Relaxed structures from a DFT study of these cases:
- an O vacancy with added NH near the interface of amorphous HfO2 on amorphous In2O3
- an O vacancy near the interface of amorphous HfO2 on amorphous In2O3

They can include metastable forms and reference structures, such as a clean host or a free molecule. Learned potentials proposed many of the starting structures, and made any amorphous part.

A periodic cell (HHf40In52NO157, charge +1, net moment 1 μB), relaxed in HSE06:
251
Lattice="11 0 0 0 11 0 0 0 26.2338" pbc="T T T"
O 10.867 9.507 0.013
Hf 7.716 8.13 0.225
Hf 5.594 5.488 0.316
O 9.517 7.189 0.309
O 5.782 9.474 0.308
O 10.96 4.548 0.387
In 1.792 5.649 0.494
O 3.885 6.428 0.509
O 1.016 0.852 0.591
In 9.806 0.234 0.663
O 7.701 0.888 0.766
O 2.678 3.665 0.991
O 2.724 9.69 1.122
In 4.224 8.291 1.324
In 5.689 0.359 1.41
In 0.715 2.902 1.415
O 3.745 1.288 1.613
O 6.506 7.126 1.592
O 8.634 9.38 1.666
O 9.865 1.98 1.947
In 10.737 8.309 1.867
In 7.893 2.858 2.031
O 1.491 7.161 2.028
O 5.563 4.613 2.103
In 2.075 0.161 2.455
O 6.077 2.028 2.657
In 4.186 3.084 2.676
O 0.915 4.683 2.892
O 0.215 10.112 3.049
O 8.181 4.684 3.162
O 1.293 1.936 3.313
O 4.262 7.529 3.338
In 7.474 9.29 3.324
O 5.607 10.232 3.269
In 6.365 6.029 3.427
In 10.114 5.362 3.581
In 2.367 6.434 3.719
O 10.01 7.444 3.699
In 10.239 1.515 3.991
O 8.208 2.023 4.108
O 3.465 4.53 4.119
O 7.134 7.646 4.42
O 2.645 10.579 4.521
In 6.297 0.983 4.6
In 1.577 3.594 4.614
O 4.313 2.042 4.654
In 4.209 9.073 4.807
O 10.396 3.478 4.907
In 0.757 9.581 5.009
O 7.86 10.474 4.969
O 2.228 8.048 5.192
In 8.102 3.751 5.294
O 6.306 5.094 5.385
O 1.282 5.602 5.488
In 8.883 7.562 5.568
O 10.682 0.474 5.705
O 9.174 5.547 5.671
In 4.742 3.738 5.811
In 3.183 0.891 6.133
O 5.057 10.711 6.147
O 6.657 2.469 6.231
O 1.814 2.566 6.409
O 10.303 8.89 6.427
O 4.581 7.945 6.626
In 8.966 10.568 6.676
In 10.774 4.84 6.805
In 2.59 6.74 6.878
O 7.535 7.874 7.145
O 4.101 5.235 7.168
In 5.941 6.355 7.195
In 0.317 1.614 7.549
O 4.191 2.358 7.473
O 1.859 10.93 7.622
O 9.82 3.161 7.676
In 5.666 9.394 7.833
In 6.015 1.444 7.923
O 1.491 5.017 8.069
O 7.381 10.798 8.094
O 10.099 0.116 8.398
O 1.513 7.704 8.352
In 2.927 3.642 8.522
O 9.803 6.035 8.46
In 0.415 9.412 8.542
O 7.152 5.192 8.632
O 4.669 10.94 9.002
In 8.16 7.281 9.06
O 5.943 7.788 9.141
O 1.512 2.163 9.356
In 9.041 4.116 9.356
In 0.627 6.187 9.52
In 2.67 0.373 9.615
O 9.611 8.839 9.642
O 6.443 2.252 9.769
O 4.061 4.351 10.038
In 8.64 10.849 10.026
In 6.079 4.292 10.225
O 1.433 9.918 10.387
O 10.746 4.523 10.484
O 9.437 1.767 10.692
In 5.464 0.743 10.893
O 6.703 10.089 10.954
In 0.421 2.668 11.145
O 8.001 4.247 11.21
O 7.958 7.327 11.155
In 5.689 8.002 11.217
O 3.594 7.389 11.284
O 3.541 1.17 11.38
O 0.611 7.059 11.367
In 9.784 8.229 11.712
N 5.878 5.848 11.761
O 1.986 4.212 11.901
In 3.725 5.369 11.9
In 2.038 8.588 11.875
O 9.035 10.223 12.098
In 8.47 2.601 12.395
O 6.69 1.246 12.552
In 0.323 5.348 12.713
In 7.777 5.838 12.731
O 0.944 1.454 12.829
O 10.303 3.591 12.975
In 2.963 2.412 13.075
O 4.605 3.674 13.09
H 6.272 1.812 13.219
O 5.839 8.688 13.211
O 0.233 8.973 13.172
O 9.614 6.72 13.273
In 7.258 10.174 13.286
In 10.457 10.878 13.463
O 3.12 9.105 13.553
O 9.252 1.495 14.026
O 7.205 3.367 14.062
O 4.107 6.056 14.176
O 1.658 3.771 14.419
O 0.927 6.352 14.481
O 3.691 1.061 14.574
O 6.952 5.905 14.631
Hf 0.135 2.57 14.689
Hf 4.503 8.103 14.746
Hf 5.473 4.346 14.799
O 8.913 9.258 14.78
In 2.276 10.477 14.827
Hf 10.539 7.813 14.947
O 6.942 0.316 15.109
O 0.511 0.485 15.208
Hf 2.486 5.456 15.496
Hf 7.97 2.232 15.62
O 9.662 3.615 15.652
O 1.122 8.79 15.681
O 6.156 8.342 15.836
O 3.689 3.882 15.951
O 3.868 9.769 16.056
Hf 4.943 0.642 16.181
O 5.947 2.612 16.231
O 9.364 6.523 16.233
O 3.3 7.206 16.278
Hf 7.232 6.846 16.445
O 9.143 0.921 16.617
Hf 8.2 10.126 16.553
O 0.87 2.413 16.678
O 5.748 5.403 16.702
O 10.177 9.725 17.197
Hf 9.424 4.726 17.291
O 1.744 5.056 17.328
Hf 2.247 8.538 17.357
O 6.282 10.696 17.434
Hf 0.079 0.686 17.485
O 8.034 3.263 17.484
O 3.696 1.196 17.612
Hf 2.575 3.104 17.635
O 7.978 8.393 17.712
O 1.66 10.443 17.825
Hf 6.246 4.025 17.997
O 0.668 7.491 18.128
O 7.701 5.645 18.236
O 4.415 3.45 18.557
O 10.626 4.448 18.792
Hf 9.982 8.626 18.884
O 8.411 10.42 18.9
O 1.516 1.638 19
O 10.085 1.546 19.095
Hf 6.553 9.696 19.124
O 3.204 9.024 19.168
Hf 1.216 5.818 19.35
Hf 2.949 0.147 19.368
O 5.873 7.838 19.355
O 2.134 3.883 19.607
O 3.149 6.254 19.573
O 4.98 10.751 19.898
O 9.031 7.217 19.95
Hf 0.25 2.915 20.14
O 6.152 4.477 20.074
Hf 7.157 6.405 20.225
O 10.523 9.93 20.288
Hf 8.925 0.611 20.475
Hf 4.102 3.669 20.516
Hf 4.027 7.666 20.488
O 7.208 1.809 20.648
O 0.476 7.442 20.609
O 3.689 1.704 20.798
O 7.141 10.238 21.107
O 0.303 4.911 21.171
O 1.967 10.725 21.218
O 8.436 5.134 21.312
O 9.597 2.481 21.383
Hf 5.623 0.782 21.547
O 5.48 6.664 21.493
Hf 0.863 9.088 21.742
Hf 9.907 6.532 21.843
Hf 7.45 3.502 21.866
O 1.106 2.46 21.993
O 3.199 4.706 21.978
O 7.796 7.581 22.043
O 2.788 8.062 22.026
O 5.376 2.869 22.158
O 9.308 0.113 22.415
O 10.016 8.512 22.651
Hf 2.483 1.064 22.812
O 4.269 10.937 22.753
Hf 8.034 9.547 22.903
Hf 1.328 4.441 22.995
O 6.45 4.799 23.208
O 0.7 6.472 23.153
Hf 10.237 1.767 23.308
Hf 6.431 6.824 23.374
O 6.785 0.327 23.571
O 8.217 2.799 23.559
Hf 4.434 4.387 23.615
O 6.145 8.847 23.667
O 0.827 0.583 23.824
O 3.005 2.813 23.817
O 1.155 9.03 23.828
O 9.296 6.25 23.93
O 10.78 3.633 23.994
O 4.526 6.433 23.952
Hf 2.603 7.308 23.996
O 2.486 5.216 24.504
Hf 5.015 10.312 24.561
Hf 10.463 7.866 24.692
O 8.576 8.994 24.809
O 3.136 0.442 24.882
O 3.499 8.917 24.94
O 9.363 1.129 25.058
Hf 7.427 1.749 25.115
In 9.4 4.67 25.282
O 6.889 6.566 25.389
O 4.973 3.88 25.511
Hf 1.754 10.12 25.542
O 5.471 1.129 25.617
O 1.253 7.337 25.592
In 3.538 2.252 25.879
O 7.828 3.606 26.215

A periodic cell (HHf40In52NO157, charge +1, net moment 1 μB), relaxed in HSE06:
251
Lattice="11 0 0 0 11 0 0 0 26.2338" pbc="T T T"
O 10.867 9.511 0.015
Hf 7.713 8.141 0.226
Hf 5.573 5.503 0.31
O 9.511 7.201 0.316
O 5.78 9.49 0.303
O 10.956 4.547 0.377
In 1.78 5.655 0.501
O 3.867 6.445 0.51
O 1.013 0.855 0.591
In 9.803 0.239 0.663
O 7.695 0.892 0.765
O 2.669 3.672 0.992
O 2.727 9.691 1.128
In 4.238 8.301 1.335
In 5.68 0.373 1.405
In 0.706 2.906 1.417
O 3.735 1.295 1.609
O 6.475 7.157 1.589
O 8.63 9.39 1.667
O 9.858 1.983 1.946
In 10.726 8.317 1.874
In 7.888 2.871 2.027
O 1.474 7.163 2.034
O 5.547 4.633 2.098
In 2.068 0.166 2.456
O 6.064 2.046 2.646
In 4.171 3.098 2.669
O 0.893 4.681 2.886
O 0.211 10.115 3.052
O 8.165 4.704 3.157
O 1.28 1.939 3.317
In 7.47 9.309 3.325
O 5.596 10.241 3.263
In 6.329 6.059 3.424
O 4.259 7.531 3.351
In 10.102 5.373 3.585
In 2.354 6.444 3.724
O 9.997 7.453 3.704
In 10.223 1.523 3.995
O 8.194 2.038 4.095
O 3.443 4.547 4.113
O 7.123 7.665 4.418
O 2.64 10.583 4.521
In 6.281 1 4.586
O 4.29 2.062 4.641
In 1.558 3.603 4.613
In 4.205 9.087 4.815
O 10.377 3.486 4.909
In 0.749 9.59 5.016
O 7.854 10.498 4.962
O 2.22 8.054 5.197
In 8.073 3.775 5.271
O 6.281 5.12 5.374
O 1.25 5.609 5.484
In 8.87 7.569 5.568
O 10.666 0.477 5.706
O 9.156 5.554 5.681
In 4.72 3.761 5.802
In 3.17 0.907 6.125
O 5.057 10.745 6.147
O 6.632 2.497 6.199
O 1.791 2.575 6.409
O 10.293 8.893 6.43
O 4.575 7.98 6.634
In 8.95 10.566 6.678
In 10.748 4.827 6.811
In 2.564 6.744 6.878
O 4.082 5.262 7.155
In 5.925 6.38 7.187
O 7.536 7.889 7.152
O 4.17 2.382 7.457
In 0.305 1.604 7.551
O 1.85 10.932 7.612
O 9.816 3.147 7.69
In 5.998 1.453 7.879
In 5.661 9.411 7.852
O 1.474 5.021 8.064
O 7.371 10.814 8.088
O 1.482 7.702 8.349
O 10.085 0.105 8.405
In 2.896 3.636 8.52
O 9.778 5.992 8.496
In 0.393 9.412 8.548
O 7.137 5.224 8.618
O 4.668 10.979 8.987
In 8.142 7.255 9.069
O 5.936 7.791 9.146
O 1.49 2.157 9.363
In 9.051 4.05 9.4
In 0.602 6.183 9.518
In 2.671 0.373 9.605
O 6.439 2.328 9.685
O 9.586 8.829 9.664
O 4.047 4.398 10.009
In 8.622 10.845 10.035
In 6.069 4.339 10.193
O 1.41 9.94 10.373
O 10.793 4.48 10.504
O 9.373 1.805 10.646
In 5.483 0.846 10.861
O 6.657 10.112 10.902
In 0.36 2.574 11.164
O 7.972 4.27 11.215
O 7.912 7.312 11.173
O 3.595 7.513 11.2
In 5.714 8.055 11.224
O 3.534 1.204 11.349
O 0.602 7.048 11.366
In 9.732 8.225 11.733
In 3.663 5.518 11.785
N 5.801 5.846 11.815
In 1.995 8.621 11.867
O 2.073 4.239 11.963
O 8.965 10.22 12.136
In 8.366 2.578 12.396
O 6.613 1.386 12.513
In 0.3 5.304 12.668
O 0.944 1.43 12.843
In 7.738 5.817 12.77
H 5.475 2.651 12.989
O 10.289 3.545 12.958
In 2.913 2.372 13.068
O 4.797 3.352 13.166
O 5.832 8.761 13.223
O 0.204 8.941 13.167
In 7.079 10.411 13.164
O 9.591 6.682 13.268
O 3.097 9.027 13.566
In 10.267 10.733 13.685
O 9.217 1.502 14.02
O 7.301 3.585 14.136
O 4.108 5.925 14.1
O 1.68 3.707 14.422
O 0.925 6.291 14.444
O 3.649 1.016 14.577
O 6.844 6.077 14.634
Hf 0.132 2.527 14.671
Hf 4.548 8.086 14.743
In 2.252 10.438 14.796
Hf 5.509 4.417 14.876
Hf 10.545 7.735 14.938
O 9.03 9.257 14.882
O 6.956 0.321 15.124
O 0.5 0.457 15.224
Hf 2.473 5.41 15.466
Hf 7.964 2.248 15.596
O 9.701 3.605 15.663
O 1.096 8.754 15.688
O 6.14 8.371 15.911
O 3.715 3.88 15.952
O 3.856 9.732 16.036
Hf 4.943 0.646 16.158
O 5.957 2.611 16.223
O 9.35 6.499 16.229
O 3.313 7.165 16.213
Hf 7.242 6.882 16.495
O 9.165 0.946 16.595
Hf 8.215 10.155 16.595
O 0.905 2.393 16.666
O 5.784 5.389 16.736
Hf 9.436 4.706 17.291
O 1.752 5.042 17.313
Hf 2.292 8.533 17.32
O 10.193 9.781 17.293
O 6.251 10.686 17.43
Hf 0.1 0.687 17.503
O 8.049 3.248 17.486
O 3.711 1.19 17.607
Hf 2.589 3.088 17.632
O 8.024 8.403 17.738
O 1.688 10.429 17.817
Hf 6.279 4.005 18.039
O 0.702 7.48 18.114
O 7.718 5.636 18.261
O 4.435 3.441 18.56
O 10.642 4.445 18.79
Hf 10.045 8.599 18.909
O 8.357 10.498 18.882
O 1.526 1.627 19.003
O 10.094 1.555 19.1
O 3.233 9.008 19.145
Hf 6.54 9.706 19.126
Hf 1.234 5.812 19.337
O 5.887 7.828 19.348
Hf 2.96 0.135 19.363
O 2.145 3.876 19.599
O 3.167 6.242 19.572
O 4.977 10.748 19.915
O 9.039 7.219 19.966
Hf 0.258 2.916 20.142
O 6.161 4.475 20.095
Hf 7.167 6.413 20.24
O 10.507 9.935 20.304
Hf 8.922 0.619 20.469
Hf 4.104 3.663 20.519
Hf 4.034 7.662 20.487
O 0.475 7.463 20.585
O 7.204 1.818 20.652
O 3.691 1.703 20.803
O 7.141 10.235 21.111
O 0.317 4.92 21.162
O 1.972 10.718 21.21
O 8.447 5.135 21.323
O 9.598 2.487 21.384
O 5.484 6.673 21.501
Hf 5.63 0.783 21.563
Hf 9.915 6.533 21.846
Hf 0.867 9.093 21.752
Hf 7.453 3.507 21.874
O 1.113 2.463 21.989
O 3.205 4.708 21.976
O 2.789 8.06 22.022
O 7.799 7.582 22.052
O 5.377 2.87 22.171
O 9.3 0.121 22.417
O 10.018 8.515 22.656
Hf 2.485 1.065 22.808
O 4.264 10.935 22.755
Hf 8.037 9.552 22.901
Hf 1.333 4.443 22.992
O 0.708 6.48 23.14
O 6.453 4.805 23.212
Hf 10.236 1.767 23.307
Hf 6.434 6.83 23.384
O 6.778 0.336 23.564
O 8.221 2.807 23.566
Hf 4.437 4.388 23.615
O 6.146 8.852 23.672
O 0.825 0.58 23.81
O 3.002 2.815 23.816
O 1.159 9.031 23.833
O 9.303 6.255 23.935
O 10.783 3.637 23.984
O 4.53 6.434 23.964
Hf 2.603 7.309 23.999
O 2.485 5.219 24.501
Hf 5.011 10.315 24.564
Hf 10.46 7.874 24.698
O 8.574 9.002 24.812
O 3.13 0.446 24.883
O 3.499 8.92 24.941
O 9.362 1.131 25.058
Hf 7.425 1.752 25.117
In 9.397 4.663 25.272
O 6.892 6.569 25.397
O 4.964 3.888 25.515
Hf 1.757 10.119 25.549
O 5.465 1.139 25.611
O 1.248 7.336 25.591
In 3.528 2.257 25.878
O 7.827 3.605 26.211

A periodic cell (HHf40In52NO157), relaxed in HSE06:
251
Lattice="11 0 0 0 11 0 0 0 26.2338" pbc="T T T"
O 10.876 9.492 0.025
Hf 7.718 8.117 0.243
O 9.521 7.163 0.299
O 5.796 9.459 0.289
O 0.002 4.538 0.395
Hf 5.56 5.514 0.356
O 3.865 6.463 0.537
In 9.838 0.23 0.642
O 1.05 0.847 0.577
In 1.791 5.678 0.58
O 7.742 0.845 0.745
O 2.718 3.669 0.996
O 2.749 9.699 1.108
In 5.734 0.348 1.4
In 0.763 2.899 1.424
In 4.249 8.311 1.396
O 3.787 1.281 1.608
O 6.499 7.137 1.635
O 8.643 9.322 1.7
O 9.905 1.962 1.917
In 10.717 8.313 1.909
In 7.946 2.856 2.04
O 5.577 4.618 2.127
O 1.49 7.214 2.075
In 2.11 0.156 2.454
O 6.12 2.026 2.631
In 4.205 3.076 2.696
O 0.999 4.731 2.896
O 8.3 4.726 2.963
O 0.214 10.152 3.06
O 5.644 10.217 3.244
O 1.357 1.948 3.297
In 6.588 5.904 3.444
O 4.189 7.59 3.375
In 7.472 9.213 3.362
In 10.162 5.326 3.623
In 2.353 6.453 3.785
O 10.066 7.432 3.761
In 10.284 1.466 3.945
O 8.249 2.039 4.114
O 3.492 4.512 4.161
O 7.203 7.565 4.464
O 2.654 10.57 4.515
In 6.337 0.968 4.57
O 4.358 2.015 4.647
In 1.587 3.608 4.652
O 10.45 3.428 4.806
In 4.195 9.059 4.871
In 0.769 9.579 5.021
O 7.884 10.464 4.95
O 2.216 8.047 5.287
O 6.423 5.002 5.421
In 8.295 3.567 5.563
O 1.283 5.583 5.555
O 10.702 0.466 5.688
O 9.22 5.472 5.654
In 8.961 7.498 5.654
In 4.8 3.725 5.802
In 3.201 0.876 6.128
O 6.684 2.371 6.239
O 5.063 10.673 6.162
O 1.825 2.55 6.432
O 10.34 8.9 6.449
O 4.609 7.911 6.646
In 8.985 10.55 6.663
In 10.761 4.919 6.979
In 2.602 6.732 6.981
O 4.15 5.203 7.195
In 5.992 6.323 7.19
O 7.57 7.835 7.174
O 4.208 2.34 7.448
O 9.619 3.106 7.433
In 0.328 1.581 7.525
O 1.882 10.91 7.617
In 5.992 1.37 7.897
In 5.71 9.33 7.875
O 1.544 5.021 8.13
O 7.393 10.757 8.065
O 10.04 6.419 8.261
O 10.116 0.112 8.38
In 2.944 3.605 8.494
O 1.641 7.689 8.536
In 0.396 9.313 8.572
O 7.227 5.128 8.658
O 4.703 10.947 9.006
In 8.269 7.167 9.069
O 5.944 7.662 9.113
In 8.69 3.491 9.343
O 1.504 2.165 9.355
In 2.669 0.36 9.6
O 6.606 2.347 9.636
In 0.63 6.081 9.669
O 9.596 8.866 9.665
O 10.439 4.352 9.969
In 8.629 10.782 9.99
O 4.05 4.198 10.102
In 6.041 4.428 10.28
O 1.383 9.978 10.425
O 9.326 1.787 10.62
O 6.701 9.963 10.81
In 5.598 0.748 10.868
In 0.34 2.888 11.082
O 8.031 7.269 11.147
O 3.541 7.424 11.246
In 5.69 7.999 11.175
O 3.632 1.115 11.327
O 7.869 4.209 11.303
O 0.484 7.137 11.429
O 1.632 4.698 11.517
In 3.571 5.387 11.81
N 5.764 5.941 11.84
In 9.736 8.278 11.788
In 1.996 8.607 11.862
O 9.053 10.278 12.061
In 8.283 2.537 12.428
O 6.751 1.133 12.49
O 0.984 1.623 12.731
In 7.799 5.838 12.715
H 5.431 6.007 12.8
O 10.229 3.695 12.871
In 3.074 2.202 13.018
In 0.261 5.507 12.964
O 4.384 3.744 13.1
O 5.802 8.733 13.193
In 7.225 10.234 13.248
In 10.511 0.006 13.32
O 0.217 9.067 13.274
O 9.559 6.804 13.403
O 3.101 9.111 13.543
O 9.292 1.566 14.012
O 7.165 3.402 14.147
O 4.066 6.113 14.216
O 1.566 4 14.255
O 3.667 1.028 14.607
Hf 0.13 2.68 14.6
O 6.851 5.937 14.582
O 0.839 6.495 14.719
Hf 4.5 8.146 14.736
O 8.752 9.291 14.685
Hf 5.41 4.31 14.801
In 2.257 10.456 14.838
O 0.526 0.572 15.12
Hf 10.463 8.04 15.123
O 6.915 0.358 15.159
Hf 2.466 5.533 15.523
Hf 7.949 2.212 15.617
O 9.673 3.642 15.647
O 1.2 8.876 15.73
O 6.174 8.39 15.822
O 3.607 3.868 15.925
O 3.873 9.785 16.079
Hf 4.942 0.64 16.204
O 5.911 2.611 16.273
O 9.271 6.543 16.281
O 3.325 7.233 16.337
Hf 7.173 6.825 16.42
Hf 8.101 10.081 16.491
O 9.156 0.838 16.592
O 0.897 2.468 16.603
O 5.717 5.358 16.682
O 10.055 9.379 16.91
Hf 9.404 4.745 17.289
Hf 0.1 0.785 17.4
O 1.765 5.079 17.367
Hf 2.252 8.546 17.404
O 8.042 3.244 17.472
O 6.258 10.711 17.474
O 3.675 1.184 17.632
Hf 2.58 3.144 17.644
O 7.838 8.377 17.753
O 1.529 10.44 17.888
Hf 6.246 4 17.995
O 0.658 7.5 18.145
O 7.653 5.623 18.237
O 4.407 3.46 18.56
O 10.624 4.454 18.781
Hf 9.904 8.618 18.812
O 8.486 10.378 18.824
O 1.515 1.694 18.948
O 10.103 1.546 19.049
Hf 6.579 9.673 19.121
O 3.184 9.063 19.199
Hf 2.935 0.168 19.379
Hf 1.213 5.832 19.371
O 5.847 7.843 19.392
O 2.143 3.907 19.636
O 3.139 6.305 19.576
O 9.047 7.193 19.915
O 4.982 10.723 19.919
Hf 0.254 2.928 20.135
O 6.147 4.46 20.083
Hf 7.148 6.394 20.226
O 10.5 9.883 20.254
Hf 8.962 0.58 20.44
Hf 4.106 3.658 20.53
Hf 4.029 7.689 20.517
O 7.226 1.783 20.621
O 0.499 7.408 20.659
O 3.679 1.695 20.793
O 7.203 10.224 21.063
O 0.292 4.896 21.182
O 1.934 10.742 21.216
O 9.614 2.451 21.349
O 8.436 5.12 21.297
Hf 5.648 0.759 21.547
O 5.478 6.652 21.509
Hf 0.847 9.086 21.738
Hf 7.448 3.482 21.846
Hf 9.908 6.517 21.849
O 1.114 2.459 21.993
O 3.211 4.701 21.984
O 7.805 7.563 22.024
O 5.387 2.839 22.149
O 2.781 8.069 22.05
O 9.34 0.092 22.386
O 10.014 8.497 22.653
O 4.272 10.926 22.743
Hf 2.496 1.062 22.816
Hf 8.05 9.536 22.896
Hf 1.333 4.433 23.011
O 6.456 4.78 23.198
O 0.679 6.444 23.187
Hf 10.249 1.757 23.287
Hf 6.458 6.802 23.387
O 6.794 0.3 23.526
O 8.225 2.75 23.515
Hf 4.438 4.392 23.634
O 6.152 8.831 23.637
O 0.843 0.578 23.825
O 3.018 2.809 23.824
O 1.141 9.016 23.836
O 9.266 6.24 23.928
O 10.776 3.623 23.995
O 4.546 6.433 23.971
Hf 2.605 7.3 24.014
O 2.507 5.211 24.498
Hf 5.026 10.294 24.552
Hf 10.468 7.851 24.704
O 8.57 8.976 24.809
O 3.157 0.44 24.88
O 3.501 8.921 24.919
O 9.383 1.092 25.024
Hf 7.459 1.737 25.108
In 9.43 4.684 25.311
O 6.878 6.553 25.417
O 4.991 3.895 25.529
Hf 1.767 10.12 25.542
O 5.505 1.117 25.596
O 1.259 7.321 25.606
In 3.571 2.245 25.888
O 7.888 3.546 26.183

A periodic cell (HHf40In52NO157), relaxed in HSE06:
251
Lattice="11 0 0 0 11 0 0 0 26.2338" pbc="T T T"
O 10.886 9.492 0.029
Hf 7.719 8.121 0.245
Hf 5.504 5.545 0.319
O 9.519 7.174 0.311
O 5.798 9.477 0.273
O 10.983 4.535 0.405
O 3.813 6.495 0.529
In 9.837 0.228 0.641
O 1.053 0.856 0.566
O 7.742 0.835 0.736
In 1.755 5.691 0.667
O 2.708 3.683 0.991
O 2.755 9.725 1.108
In 5.726 0.37 1.385
In 0.76 2.892 1.408
In 4.254 8.331 1.405
O 3.784 1.307 1.6
O 6.438 7.179 1.612
O 8.642 9.329 1.701
O 9.902 1.959 1.912
In 10.715 8.352 1.927
In 7.951 2.873 2.024
O 5.554 4.651 2.091
O 1.489 7.27 2.103
In 2.111 0.182 2.456
O 6.119 2.053 2.609
In 4.198 3.111 2.691
O 1.01 4.778 2.888
O 8.299 4.768 2.898
O 0.212 10.192 3.081
O 5.617 10.246 3.226
O 1.353 1.982 3.289
In 6.587 5.937 3.398
O 4.173 7.635 3.387
In 7.451 9.266 3.358
In 10.154 5.338 3.588
In 2.34 6.508 3.822
O 10.091 7.442 3.758
In 10.28 1.485 3.948
O 8.253 2.095 4.1
O 3.472 4.578 4.156
O 7.227 7.59 4.424
O 2.65 10.636 4.528
In 6.318 1.039 4.562
O 4.345 2.105 4.636
In 1.589 3.634 4.655
O 10.456 3.461 4.787
In 4.187 9.137 4.847
O 7.884 10.535 4.914
In 0.789 9.647 5.056
O 2.21 8.092 5.321
O 6.409 5.085 5.374
In 8.316 3.608 5.564
O 9.229 5.502 5.632
O 1.298 5.607 5.593
In 8.998 7.532 5.616
O 10.695 0.506 5.707
In 4.768 3.846 5.8
O 5.074 10.782 6.102
In 3.22 0.942 6.162
O 6.682 2.473 6.197
O 1.796 2.56 6.442
O 10.353 8.943 6.461
O 4.625 8.068 6.631
In 8.961 10.578 6.646
In 10.764 4.953 6.976
In 6.022 6.493 7.042
In 2.598 6.782 7.022
O 7.624 7.931 7.107
O 4.199 5.37 7.208
O 4.216 2.49 7.399
O 9.612 3.174 7.468
In 0.346 1.569 7.582
O 1.917 10.901 7.662
In 5.696 9.508 7.84
In 6.029 1.55 7.888
O 7.395 10.881 8.029
O 1.536 5.013 8.182
O 10.003 6.44 8.27
O 10.071 0.136 8.38
In 2.867 3.521 8.578
O 7.228 5.27 8.606
O 1.606 7.713 8.585
In 0.324 9.333 8.576
O 4.776 0.177 8.934
In 8.207 7.258 9.068
O 6.032 7.852 9.061
In 8.61 3.598 9.345
O 1.434 2.141 9.389
O 6.648 2.56 9.596
In 2.747 0.048 9.709
In 0.566 6.094 9.671
O 9.508 8.881 9.67
In 8.619 10.867 9.988
O 10.302 4.452 10.133
O 4.047 4.037 10.154
In 5.938 4.769 10.155
O 1 10.135 10.481
O 3.612 9.211 10.611
O 9.258 1.889 10.651
O 6.706 10.208 10.811
In 5.577 1.006 10.852
In 5.493 8.41 11.031
In 0.268 2.859 11.051
O 7.947 7.313 11.215
O 3.587 1.182 11.307
O 7.596 4.381 11.438
O 0.571 7.195 11.433
O 1.588 4.711 11.485
N 5.135 6.314 11.492
In 9.739 8.317 11.762
In 1.968 8.767 11.756
In 3.522 5.079 11.971
O 9.027 10.3 12.061
H 5.506 6.31 12.441
O 6.707 1.279 12.527
In 8.243 2.674 12.46
O 0.922 1.625 12.72
In 7.833 5.952 12.785
O 10.194 3.727 12.903
In 0.26 5.513 12.948
In 3.022 2.101 13.06
O 4.455 3.572 13.124
O 5.779 8.799 13.161
In 7.182 10.327 13.188
In 10.495 0.026 13.289
O 0.217 9.094 13.298
O 9.607 6.844 13.38
O 3.047 8.833 13.538
O 9.273 1.584 14.006
O 1.617 3.922 14.19
O 3.981 5.983 14.166
O 7.228 3.509 14.254
O 6.634 6.072 14.442
O 3.641 0.888 14.582
Hf 0.129 2.652 14.597
Hf 4.556 8.027 14.687
O 8.744 9.248 14.683
Hf 5.39 4.277 14.809
O 0.786 6.405 14.759
In 2.244 10.306 14.779
O 6.918 0.333 15.145
O 0.549 0.526 15.096
Hf 10.454 8.032 15.117
Hf 2.435 5.48 15.529
Hf 7.954 2.174 15.633
O 9.702 3.602 15.687
O 1.206 8.797 15.749
O 6.191 8.39 15.817
O 3.605 3.82 15.928
O 3.873 9.69 16.041
Hf 4.935 0.561 16.19
O 9.215 6.482 16.216
O 5.907 2.553 16.273
O 3.358 7.149 16.318
Hf 7.177 6.823 16.421
Hf 8.101 10.031 16.47
O 9.172 0.788 16.58
O 0.923 2.423 16.582
O 5.766 5.314 16.642
O 10.049 9.309 16.905
Hf 9.394 4.713 17.3
Hf 0.125 0.74 17.379
O 1.768 5.024 17.38
Hf 2.302 8.489 17.395
O 8.049 3.198 17.495
O 6.259 10.665 17.462
O 3.68 1.122 17.617
Hf 2.59 3.092 17.647
O 7.826 8.328 17.744
O 1.53 10.375 17.892
Hf 6.255 3.959 17.991
O 0.684 7.454 18.139
O 7.647 5.597 18.234
O 4.419 3.414 18.553
O 10.626 4.421 18.779
Hf 9.946 8.585 18.83
O 8.498 10.327 18.818
O 1.528 1.649 18.934
O 10.12 1.503 19.032
Hf 6.587 9.636 19.117
O 3.209 9.02 19.196
Hf 2.943 0.12 19.378
Hf 1.224 5.795 19.371
O 5.85 7.81 19.402
O 2.153 3.862 19.634
O 3.149 6.273 19.571
O 9.053 7.167 19.905
O 4.993 10.694 19.91
Hf 0.263 2.89 20.123
O 6.153 4.43 20.074
Hf 7.153 6.365 20.23
O 10.514 9.861 20.264
Hf 8.972 0.547 20.426
Hf 4.117 3.618 20.526
Hf 4.035 7.648 20.534
O 7.235 1.753 20.608
O 0.497 7.392 20.648
O 3.682 1.658 20.79
O 7.211 10.194 21.055
O 0.304 4.872 21.17
O 1.948 10.701 21.215
O 9.623 2.422 21.331
O 8.446 5.093 21.292
Hf 5.66 0.727 21.542
O 5.486 6.619 21.523
Hf 7.458 3.451 21.835
Hf 9.915 6.495 21.85
Hf 0.859 9.053 21.755
O 1.119 2.427 21.983
O 3.227 4.678 21.964
O 7.816 7.538 22.017
O 5.398 2.808 22.137
O 2.785 8.026 22.066
O 9.344 0.07 22.376
O 10.019 8.476 22.656
O 4.278 10.897 22.734
Hf 2.51 1.039 22.808
Hf 8.055 9.516 22.891
Hf 1.344 4.412 23
O 6.469 4.751 23.192
O 0.674 6.419 23.181
Hf 10.259 1.731 23.275
Hf 6.489 6.773 23.399
O 6.799 0.274 23.512
O 8.24 2.721 23.498
Hf 4.446 4.376 23.621
O 6.159 8.804 23.633
O 0.854 0.547 23.814
O 3.023 2.792 23.809
O 9.255 6.225 23.928
O 1.145 8.983 23.854
O 10.788 3.598 23.987
O 4.579 6.409 24.017
Hf 2.611 7.271 24.046
O 2.526 5.19 24.462
Hf 5.034 10.275 24.551
Hf 10.466 7.833 24.715
O 8.571 8.965 24.807
O 3.168 0.435 24.871
O 3.5 8.911 24.927
O 9.393 1.065 25.011
Hf 7.468 1.717 25.098
In 9.434 4.657 25.294
O 6.897 6.536 25.428
O 4.982 3.891 25.523
Hf 1.772 10.126 25.538
O 5.508 1.118 25.575
O 1.242 7.269 25.612
In 3.568 2.25 25.881
O 7.907 3.512 26.158
